Relaxed structures: amorphous Sb27Ga17Ge6Te50

A learned potential made each cell by melting and quenching, and DFT then relaxed it at 0 K.

A cell of the glass, with its volume free (17 Ga, 6 Ge, 27 Sb and 50 Te atoms), relaxed in r2SCAN+rVV10:
100
Lattice="14.9407 0 0 0 14.9407 0 0 0 14.9407" pbc="T T T"
Ge 1.128 2.649 0.111
Ga 9.318 4.151 0.397
Sb 11.006 6.22 0.492
Ge 1.967 13.588 0.591
Te 3.293 3.964 0.863
Ga 6.532 6.557 0.905
Te 8.845 8.07 0.932
Te 10.372 1.757 0.956
Te 3.614 11.544 1.105
Sb 14.63 0.666 1.281
Te 12.723 9.418 1.357
Ga 5.705 13.096 1.587
Ga 13.906 11.711 1.662
Te 7.222 4.257 1.888
Sb 12.788 2.767 2.055
Te 6.96 10.774 2.134
Sb 9.665 11.98 2.121
Te 12.236 13.692 2.124
Te 4.592 7.476 2.43
Te 0.481 5.952 2.804
Te 4.59 14.928 3.075
Ga 13.432 7.72 3.178
Te 11.368 6.077 3.306
Te 0.585 11.804 3.683
Sb 0.853 14.748 3.813
Te 8.853 14.028 3.882
Sb 6.731 1.592 4.379
Te 10.416 10.436 4.35
Sb 14.007 4.372 4.737
Ge 6.583 10.461 4.725
Sb 13.01 14.807 4.763
Te 1.436 2.783 5.029
Te 9.601 2.974 5.032
Sb 5.557 7.901 5.033
Te 5.136 3.898 5.064
Te 8.289 7.128 5.119
Te 4.287 11.619 5.172
Sb 1.848 9.02 5.326
Te 13.911 8.664 5.623
Sb 2.395 6.188 5.805
Sb 8.618 11.984 5.928
Sb 13.31 12.197 5.905
Ga 8.949 4.99 6.577
Te 6.665 0.196 6.86
Sb 11.689 2.776 6.901
Ge 8.503 9.253 6.939
Sb 0.184 1.251 7.043
Sb 14.68 6.095 7.007
Sb 2.274 14.155 7.126
Ga 5.018 4.029 7.648
Te 11.322 5.559 7.581
Ga 4.516 10.895 7.661
Ga 0.367 12.354 7.712
Te 11.158 12.876 7.945
Te 1.965 10.014 8
Te 10.811 8.849 8.245
Te 3.562 6.212 8.4
Te 6.171 8.821 8.396
Te 7.434 4.375 8.689
Ga 7.754 1.68 8.754
Te 14.802 3.525 8.788
Te 5.471 12.737 9.219
Te 10.384 2.044 9.356
Te 3.919 2.359 9.355
Ga 2.246 4.279 9.704
Sb 3.1 14.012 9.865
Ga 11.438 14.608 9.855
Sb 14.159 11.94 10.139
Te 14.107 14.87 10.101
Te 14.465 8.586 10.537
Ga 6.978 9.955 10.628
Ga 10.55 8.207 10.718
Te 8.738 11.882 10.81
Te 7.004 0.59 11.04
Sb 2.202 9.011 11.324
Te 11.795 6.015 11.44
Sb 1.791 11.942 11.457
Te 8.157 7.82 11.725
Te 1.368 5.268 11.994
Sb 6.091 3.006 12.163
Te 5.16 10.871 12.391
Te 10.776 14.216 12.419
Sb 1.639 1.797 12.566
Te 12.975 2.858 12.576
Te 11.412 9.972 12.603
Te 8.858 3.736 12.731
Sb 14.139 0.174 13.041
Sb 13.289 7.784 13.038
Ga 7.524 11.872 13.127
Ga 10.617 1.745 13.204
Te 5.602 6.355 13.379
Ge 8.873 9.596 13.627
Te 3.547 14.858 13.562
Ga 3.099 5.93 13.828
Te 2.087 8.448 14.231
Te 0.052 12.118 14.241
Ge 4.712 9.344 14.686
Te 7.456 13.943 14.715
Sb 5.288 1.935 14.883
Sb 13.98 4.373 14.862

A cell of the glass, with its volume free (17 Ga, 6 Ge, 27 Sb and 50 Te atoms), relaxed in r2SCAN+rVV10:
100
Lattice="14.9655 0 0 0 14.9655 0 0 0 14.9655" pbc="T T T"
Te 9.66 6.03 0.197
Te 14.347 6.549 0.16
Te 5.473 1.974 0.333
Ge 6.935 6.203 0.443
Te 8.568 14.3 0.532
Te 9.699 10.641 0.578
Sb 11.024 0.717 0.671
Sb 0.559 0.484 1.254
Te 4.454 12.8 1.338
Te 13.708 9.916 1.648
Te 2.829 5.177 1.772
Ge 6.213 3.978 1.944
Te 13.536 3.358 2.046
Te 2.405 8.964 2.072
Ga 12.827 5.975 2.347
Ga 11.588 11.338 2.322
Sb 0.973 11.571 2.296
Te 8.574 2.87 2.357
Sb 5.307 9.966 2.365
Ge 11.882 13.796 2.359
Sb 2.916 1.278 2.728
Sb 10.349 6.863 2.936
Ga 8.159 13.619 3.026
Ga 0.822 4.362 3.231
Te 8.01 10.984 3.42
Te 14.255 14.114 3.459
Te 6.354 7.409 3.677
Ga 4.136 5.96 3.901
Sb 3.659 13.677 3.92
Te 14.71 6.591 4.173
Sb 9.808 4.384 4.341
Te 10.291 14.718 4.324
Ga 2.174 9.108 4.645
Te 6.265 14.675 4.633
Te 5.229 3.703 4.83
Te 11.5 10.644 4.845
Te 1.34 2.363 4.867
Te 4.47 10.524 5.583
Te 0.328 10.633 5.679
Te 2.874 6.981 5.998
Sb 7.067 11.882 5.96
Ga 11.278 12.914 6.033
Sb 7.512 5.12 6.057
Te 11.409 7.306 6.077
Ge 5.615 8.159 6.345
Ga 13.499 5.762 6.374
Te 13 3.252 6.709
Te 2.069 14.541 6.888
Sb 3.217 3.727 7.012
Te 13.436 13.907 7.101
Te 8.096 2.7 7.393
Te 8.022 9.568 7.596
Te 9.454 12.989 7.988
Sb 1.703 10.308 8.055
Sb 9.995 6.302 8.283
Te 14.802 6.865 8.441
Ge 3.05 12.594 8.353
Sb 3.652 1.243 8.456
Te 5.587 13.132 8.498
Sb 10.316 0.609 8.919
Te 12.43 9.907 8.896
Sb 11.599 3.928 9.018
Te 4.888 5.061 9.09
Ga 6.685 10.871 9.442
Ga 7.022 3.568 9.584
Te 1.49 2.626 9.793
Sb 12.744 14.246 9.82
Sb 2.719 7.723 9.869
Ga 11.233 12.014 9.891
Ga 11.037 8.026 10.112
Sb 14.919 11.501 10.078
Sb 13.984 5 10.357
Te 5.162 9.238 10.838
Te 2.391 13.063 10.868
Ga 8.622 0.357 10.977
Te 6.144 1.465 10.972
Te 8.445 5.296 11.021
Ge 3.62 3.903 11.283
Sb 7.833 12.655 11.264
Sb 0.615 9.024 11.455
Te 12.151 6.451 11.938
Te 9.278 9.007 11.915
Te 2.348 6.095 12.128
Ga 4.002 11.24 12.091
Sb 0.754 1.167 12.226
Sb 10.269 11.745 12.384
Te 13.168 2.352 12.63
Te 9.473 1.981 12.877
Te 6.373 5.156 12.89
Sb 11.858 14.418 13.177
Ga 6.962 2.564 13.291
Te 5.862 12.697 13.262
Te 2.222 9.962 13.534
Te 13.924 12.61 13.539
Sb 13.086 8.712 13.768
Te 1.903 2.995 14.087
Ga 10.456 8.457 14.337
Ga 14.386 3.865 14.51
Te 6.108 8.649 14.823
Sb 1.62 13.075 14.842

A cell of the glass, with its volume free (17 Ga, 6 Ge, 27 Sb and 50 Te atoms), relaxed in r2SCAN+rVV10:
100
Lattice="14.8853 0 0 0 14.8853 0 0 0 14.8853" pbc="T T T"
Te 10.773 0.897 0.143
Ga 11.014 7.278 0.201
Sb 3.92 7.643 0.582
Te 2.606 5.233 0.748
Te 13.72 6.752 0.82
Sb 0.095 9.378 0.948
Sb 13.422 14.576 1.048
Sb 3.072 0.893 1.201
Ga 7.495 6.287 1.439
Te 8.833 4.063 1.556
Te 1.209 13.305 1.8
Te 9.209 8.205 1.878
Te 7.055 14.393 2.108
Ge 9.71 14.581 2.207
Te 14.858 3.405 2.292
Sb 3.718 11.494 2.255
Te 10.264 12.065 2.37
Te 6.307 10.077 2.517
Ga 3.787 4.637 3.045
Sb 2.208 9.005 3.026
Te 5.684 6.491 3.408
Ga 13.404 6.845 3.418
Te 12.31 9.306 3.438
Sb 13.76 1.143 3.567
Sb 4.328 0.259 3.73
Sb 7.574 12.209 3.96
Te 10.789 1.356 4.063
Te 5.294 2.82 4.123
Ge 1.601 4.473 4.139
Te 11.552 5.404 4.386
Ga 0.745 13.107 4.415
Te 0.644 6.804 4.914
Ge 7.801 5.246 4.991
Te 13.117 13.006 5.056
Te 1.327 10.589 5.296
Ga 11.079 7.761 5.403
Ga 13.507 10.404 5.504
Te 2.009 0.359 5.555
Te 5.106 12.14 5.75
Te 7.579 0.704 5.952
Te 8.479 7.772 5.973
Ga 1.298 3.144 6.114
Ga 10.074 14.707 6.185
Te 4.31 7.908 6.433
Te 13.63 3.232 6.594
Te 9.999 12.073 6.578
Te 10.136 3.903 7.216
Te 6.392 4.761 7.424
Te 12.278 9.044 7.36
Sb 14.092 0.601 7.458
Ga 6.197 13.831 7.501
Ga 4.865 10.164 7.566
Ga 7.944 2.609 7.796
Ga 8.695 6.019 7.993
Te 2.851 4.01 8.167
Ga 2.989 6.74 8.325
Te 11.385 0.449 8.43
Ga 11.752 12.656 8.535
Te 4.243 0.215 8.562
Te 14.299 12.112 8.645
Te 0.522 7.521 8.69
Te 7.154 9.9 8.991
Te 3.105 11.414 9.046
Sb 8.135 12.734 9.019
Sb 0.471 4.079 9.821
Te 8.269 1.11 9.947
Te 0.526 1.241 9.869
Sb 11.725 4.983 9.892
Te 9.578 6.769 10.322
Sb 1.804 9.302 10.42
Ga 5.655 1.176 10.48
Te 10.832 11.447 10.672
Te 3.988 7.483 10.782
Sb 13.51 10.392 10.84
Te 5.256 3.695 10.93
Sb 5.558 10.166 11.353
Sb 11.138 2.604 11.556
Sb 13.166 14.469 11.908
Te 7.195 12.701 11.973
Te 13.12 6.098 12.174
Sb 8.578 3.77 12.289
Te 2.42 0.25 12.518
Te 1.458 4.374 12.45
Ga 3.527 2.792 12.626
Ge 6.017 0.096 12.682
Te 14.565 12.094 12.864
Sb 7.642 9.04 13.122
Sb 10.687 13.497 13.117
Te 11.394 9.314 13.439
Te 1.838 8.585 13.734
Sb 14.65 1.349 13.802
Sb 12.498 3.863 13.781
Te 6.215 6.709 13.903
Sb 7.593 1.693 14.204
Ge 10.094 5.028 14.313
Sb 4.155 11.523 14.294
Ge 4.236 14.196 14.254
Te 5.057 2.928 14.871
Sb 7.033 11.331 14.854
Sb 12.212 11.67 14.866

A cell of the glass, with its volume free (17 Ga, 6 Ge, 27 Sb and 50 Te atoms), relaxed in r2SCAN+rVV10:
100
Lattice="14.8736 0 0 0 14.8736 0 0 0 14.8736" pbc="T T T"
Ga 14.267 12.792 0.042
Ga 11.763 6.343 0.188
Sb 0.836 6.542 0.224
Te 13.226 10.358 0.344
Ga 10.69 14.237 0.407
Sb 1.038 1.978 0.57
Te 12.264 3.847 0.766
Sb 8.17 10.863 1.047
Te 1.733 12.501 1.176
Sb 4.416 4.481 1.334
Te 13.055 14.632 1.394
Te 2.265 8.58 1.864
Te 7.962 4.219 2.039
Sb 1.642 4.349 2.086
Ga 0.429 10.416 2.124
Te 4.976 13.725 2.125
Sb 5.553 10.933 2.252
Sb 7.196 0.736 2.366
Te 9.407 13.112 2.417
Te 12.57 7.216 2.549
Sb 10.596 4.255 3.127
Te 8.394 8.577 3.227
Sb 4.8 2.21 3.305
Sb 11.197 9.521 3.54
Sb 10.647 1.389 3.718
Te 4.861 6.543 3.737
Te 1.33 14.786 3.805
Ga 7.219 5.296 4.274
Te 13.159 2.563 4.437
Ga 3.88 14.795 4.354
Te 14.155 10.406 4.532
Sb 1.181 4.424 5.041
Te 3.044 11.165 4.957
Sb 0.272 7.749 5.07
Te 6.959 12.233 5.288
Ga 7.888 9.855 5.49
Ga 10.956 7.793 5.568
Te 5.925 3.235 5.669
Sb 13.945 0.194 6.042
Te 9.007 1.125 6.028
Te 9.213 5.782 5.98
Sb 1.496 1.706 6.065
Sb 3.83 5.24 6.061
Te 11.215 12.104 6.525
Ge 13.043 7.003 6.592
Ga 8.935 13.37 6.568
Te 6.064 8.247 6.722
Ga 3.745 9.531 6.797
Te 4.787 14.544 6.879
Sb 12.641 4.339 7.102
Ga 3.044 12.617 7.113
Sb 9.895 9.777 7.253
Te 1.869 7.805 7.473
Te 0.647 13.279 8.017
Te 0.39 4.164 8.055
Te 12.337 1.113 8.313
Ge 9.725 3.188 8.471
Sb 3.521 1.723 8.62
Te 7.195 4.42 8.887
Te 13.016 8.323 8.902
Ga 6.174 9.632 8.976
Sb 0.391 9.967 9.149
Te 3.868 10.981 9.117
Te 8.164 13.241 9.205
Ge 8.388 10.64 9.32
Ga 1.43 0.346 9.692
Te 11.343 5.088 9.779
Sb 8.476 6.774 10.085
Sb 14.243 2.059 10.183
Te 3.314 4.512 10.311
Sb 10.887 14.193 10.605
Te 5.339 0.912 10.666
Te 9.129 1.597 10.779
Te 5.73 7.753 10.798
Ga 5.708 3.477 10.891
Te 13.278 11.429 11.04
Sb 14.758 6.256 11.173
Te 9.313 9.563 11.557
Te 1.363 8.656 11.754
Te 2.05 13.977 11.933
Sb 10.764 3.399 12.294
Te 12.98 0.573 12.363
Ge 8.818 5.371 12.458
Ga 6.825 9.5 12.514
Te 5.745 11.915 12.453
Ge 14.526 13.293 12.53
Te 12.482 7.289 12.566
Ga 2.677 4.122 12.775
Ga 13.923 9.513 12.82
Te 10.126 12.776 13.141
Te 6.572 4.296 13.222
Te 0.108 3.998 13.266
Te 3.437 6.363 13.999
Ge 7.588 12.896 14.153
Sb 7.027 0.718 14.322
Te 3.636 2.14 14.303
Te 9.312 7.002 14.462
Te 9.617 1.781 14.7
Te 6.223 8.451 14.841
Sb 3.943 10.342 14.762

A cell of the glass, with its volume free (17 Ga, 6 Ge, 27 Sb and 50 Te atoms), relaxed in r2SCAN+rVV10:
100
Lattice="14.906 0 0 0 14.906 0 0 0 14.906" pbc="T T T"
Ga 0.145 12.183 0.234
Te 6.28 1.889 0.315
Te 13.449 2.313 0.315
Ga 6.285 10.451 0.416
Ga 9.218 7.498 0.657
Sb 10.278 11.466 0.71
Sb 7.611 5.309 0.852
Te 10.019 3.727 1
Te 2.834 0.676 1.078
Sb 8.832 1.012 1.065
Te 14.636 9.729 1.072
Ge 13.229 14.811 1.227
Ge 5.268 13.83 1.58
Sb 1.352 3.747 1.651
Te 4.07 11.19 1.718
Sb 4.102 4.782 1.767
Ga 12.087 9.849 1.855
Te 3.84 7.568 2.017
Te 8.311 9.684 1.994
Te 11.452 7.233 2.078
Te 14.865 6.11 2.429
Te 0.538 13.797 2.383
Te 11.569 14.837 3.234
Te 7.593 5.78 3.701
Ga 2.011 7.083 3.766
Te 0.648 2.379 4.084
Ga 5.061 11.676 4.062
Te 5.045 2.26 4.216
Ga 10.202 6.299 4.239
Te 7.163 13.248 4.262
Te 11.778 4.166 4.432
Te 1.241 9.616 4.416
Te 11.968 10.682 4.417
Sb 13.362 13.177 4.57
Te 3.189 13.321 5.011
Ge 14.412 4.957 5.086
Te 8.744 1.803 5.378
Ga 2.819 3.108 5.398
Ga 6.994 3.75 5.437
Ga 5.356 14.772 5.535
Te 5.215 9.517 5.563
Te 2.607 5.677 5.942
Ga 13.958 9.611 5.884
Te 9.263 7.624 6.249
Sb 8.945 10.856 6.444
Ge 2.798 10.584 6.501
Sb 10.585 3.281 6.939
Te 10.059 13.578 6.865
Te 13.587 7.304 6.981
Sb 12.587 1.089 7.174
Sb 14.631 3.111 7.369
Sb 6.327 11.386 7.611
Sb 1.074 14.161 7.586
Te 2.418 1.959 7.809
Te 6.94 4.906 7.758
Te 14.249 11.423 7.815
Te 5.566 0.994 7.885
Ga 11.191 7.68 7.967
Sb 4.926 7.166 8.265
Ga 11.81 12.183 8.357
Te 2.329 8.764 8.777
Te 10.289 10.064 8.923
Sb 3.015 12.467 8.939
Ga 9.152 14.382 9.309
Sb 6.627 9.27 9.511
Te 9.368 2.081 9.742
Te 10.892 5.865 9.821
Ga 4.771 14.259 9.774
Te 13.945 4.007 9.915
Sb 12.686 1.085 10.118
Te 0.199 14.532 10.242
Sb 1.881 4.758 10.32
Sb 0.506 7.282 10.409
Te 7.152 13.093 10.406
Sb 6.787 2.918 10.565
Te 11.308 13.454 10.604
Te 4.714 6.071 10.894
Sb 1.667 10.869 11.124
Sb 8.765 7.019 11.177
Te 4.847 10.543 11.308
Te 13.67 10.822 11.618
Te 3.883 1.093 11.683
Ge 4.161 8.243 12.38
Sb 6.653 0.754 12.576
Sb 7.91 4.654 12.587
Sb 0.006 1.736 12.831
Sb 10.496 3.433 13.026
Te 10.012 10.489 12.983
Sb 1.178 4.47 13.139
Sb 1.605 7.758 13.055
Te 12.669 6.926 13.234
Te 9.772 0.698 13.29
Ge 10.184 7.918 13.309
Ga 14.155 9.067 13.44
Ga 2.1 0.243 13.537
Te 2.248 12.473 13.577
Te 3.908 4.235 13.905
Te 6.124 8.095 14.086
Te 12.882 13.172 14.114
Te 6.788 12.854 14.439

A cell of the glass, with its volume free (17 Ga, 6 Ge, 27 Sb and 50 Te atoms), relaxed in r2SCAN+rVV10:
100
Lattice="14.8501 0 0 0 14.8501 0 0 0 14.8501" pbc="T T T"
Te 5.015 9.125 0.168
Te 8.965 0.568 0.504
Sb 0.588 14.508 0.479
Sb 2.235 12.123 0.741
Ge 10.557 4.232 0.805
Sb 7.787 7.188 1.114
Sb 1.755 8.303 1.104
Te 14.32 6.478 1.199
Ge 6.351 11.1 1.332
Te 2.607 3.432 1.438
Sb 11.003 8.943 1.383
Te 12.3 13.302 1.744
Sb 5.773 3.54 1.95
Te 12.16 2.754 2.276
Sb 9.88 11.415 2.385
Ga 9.321 5.513 2.465
Te 0.24 10.299 2.649
Te 5.591 6.346 2.764
Te 7.739 9.42 3.046
Sb 4.521 12.523 3.234
Te 8.329 3.186 3.409
Sb 12.957 8.186 3.436
Te 0.726 0.096 3.518
Ga 2.719 1.73 3.451
Te 5.185 0.558 3.607
Te 2.256 6.907 4.028
Sb 11.848 14.739 4.201
Te 4.424 9.634 4.373
Te 10.76 6.33 4.483
Ga 11.857 3.944 4.592
Ga 1.792 9.476 4.666
Te 14.543 4.189 4.767
Te 9.064 14.222 4.789
Ge 6.152 3.67 5.046
Te 11.36 10.42 5.149
Sb 13.416 12.37 5.166
Sb 7.179 6.164 5.342
Sb 6.26 11.639 5.306
Sb 2.379 12.842 5.663
Ga 3.968 0.119 5.98
Te 3.027 2.657 6.018
Sb 0.236 6.683 6.02
Ga 9.112 1.197 6.656
Te 11.389 2.512 6.727
Sb 0.255 2.348 6.904
Te 0.448 10.103 6.889
Te 5.304 7.342 7.09
Te 6.942 2.485 7.334
Te 8.161 9.406 7.411
Sb 9.982 11.576 7.464
Sb 4.271 11.575 7.574
Te 12.18 7.155 7.715
Sb 2.549 5.692 7.83
Te 13.081 13.421 7.782
Te 5.345 14.146 8.091
Te 8.8 5.088 8.228
Sb 1.075 13.854 8.168
Te 0.405 4.152 9.006
Ga 6.49 5.994 9.05
Sb 13.811 8.94 9.1
Te 9.295 14.506 9.152
Te 2.51 7.928 9.556
Ge 10.572 6.537 9.698
Sb 11.809 10.991 9.657
Te 1.976 11.66 9.716
Te 13.093 1.558 9.836
Sb 3.319 0.76 9.99
Te 4.672 4.343 9.972
Ga 7.854 9.53 9.997
Te 6.396 11.54 10.845
Ga 10.862 0.819 10.928
Te 10.26 8.95 11.056
Ga 7.482 13.904 11.076
Ga 4.075 6.617 11.162
Te 6.709 7.443 11.26
Sb 11.85 4.69 11.417
Ga 2.539 13.541 11.484
Te 5.821 1.119 11.615
Te 9.402 2.955 11.605
Te 14.398 6.711 11.767
Ga 14.454 1.257 11.997
Te 1.984 2.494 12.158
Te 0.063 13.603 12.445
Te 11.244 13.622 12.602
Ge 4.103 10.068 12.676
Ge 8.672 13.678 13.339
Sb 4.067 12.72 13.473
Sb 0.883 4.963 13.639
Te 1.384 10.158 13.618
Te 10.83 6.126 13.7
Te 3.381 6.291 13.711
Te 13.093 2.334 13.923
Ga 13.114 7.527 13.899
Ga 8.979 2.99 14.229
Te 6.67 4.261 14.183
Te 12.603 10.043 14.236
Sb 5.204 0.368 14.285
Te 8.617 11.269 14.48
Ga 2.623 1.339 14.562
Ga 11.601 0.314 14.804
